Relaxed structures: Fm-3m ScS(100) on Fm-3m Cu(110)

2 cells of ScS(100) on 3 of Cu(110), with [011] along [001]; the film is strained by +2.9% and −3.0% in the plane and +0.2% along its normal. The learned potential PET-MAD placed the film on the substrate, for up to three pairs of terminations. DFT then relaxed up to 6 Å on each side of the interface, with the rest of the substrate held and the rest of the film rigid, and the same atoms of each slab alone.

The interface (30 Cu, 10 S and 10 Sc atoms), relaxed in r2SCAN+rVV10:
50
Lattice="0 3.5694 0 -7.5718 0 0 0 0 38.4" pbc="T T F"
Cu -6.306 1.783 7.281
Cu -3.782 1.783 7.281
Cu -1.258 1.783 7.281
Cu -7.568 3.568 8.416
Cu -5.044 3.568 8.416
Cu -2.52 3.568 8.416
Cu -6.305 1.785 9.714
Cu -3.781 1.785 9.714
Cu -1.257 1.785 9.714
Cu -7.57 0 10.948
Cu -5.046 0 10.948
Cu -2.523 0 10.948
Cu -6.31 1.785 12.187
Cu -3.786 1.785 12.187
Cu -1.262 1.785 12.187
Cu -2.526 3.569 13.419
Cu -7.568 3.569 13.466
Cu -5.056 3.569 13.466
Cu -6.314 1.783 14.746
Cu -3.799 1.784 14.701
Cu -1.257 1.784 14.701
Cu -2.53 3.568 15.855
Cu -7.566 3.568 15.989
Cu -5.066 3.568 15.989
Cu -3.812 1.782 17.215
Cu -1.251 1.782 17.215
Cu -6.317 1.782 17.36
Cu -2.532 3.567 18.213
Cu -5.025 3.567 18.502
Cu -0.039 3.567 18.502
Sc -2.531 1.781 20.208
Sc -6.317 1.781 20.465
S -4.416 3.565 20.734
S -0.647 3.565 20.735
S -6.317 1.78 23.207
S -2.531 1.78 23.199
Sc -4.442 3.565 23.289
Sc -0.621 3.565 23.29
Sc -6.317 1.78 25.863
Sc -2.531 1.78 25.863
S -4.424 3.565 25.863
S -0.638 3.565 25.863
S -6.317 1.776 28.406
S -2.531 1.776 28.406
Sc -4.422 3.561 28.489
Sc -0.636 3.561 28.489
Sc -6.316 1.774 30.868
Sc -2.53 1.774 30.868
S -4.423 3.56 31.171
S -0.637 3.56 31.171

The strained slab of Fm-3m ScS(100) alone (10 S and 10 Sc atoms), relaxed in r2SCAN+rVV10:
20
Lattice="0 3.5694 0 -7.5718 0 0 0 0 24" pbc="T T F"
S -4.423 3.558 6.652
S -0.638 3.558 6.652
Sc -6.317 1.773 7
Sc -2.531 1.773 7
Sc -4.423 3.559 9.35
Sc -0.637 3.559 9.35
S -6.316 1.774 9.461
S -2.53 1.774 9.461
Sc -6.316 1.777 12.003
Sc -2.53 1.777 12.003
S -4.423 3.562 12.003
S -0.637 3.562 12.003
S -6.316 1.773 14.547
S -2.53 1.773 14.547
Sc -4.421 3.558 14.63
Sc -0.635 3.558 14.63
Sc -6.314 1.771 17.009
Sc -2.529 1.771 17.009
S -4.422 3.556 17.311
S -0.636 3.556 17.311
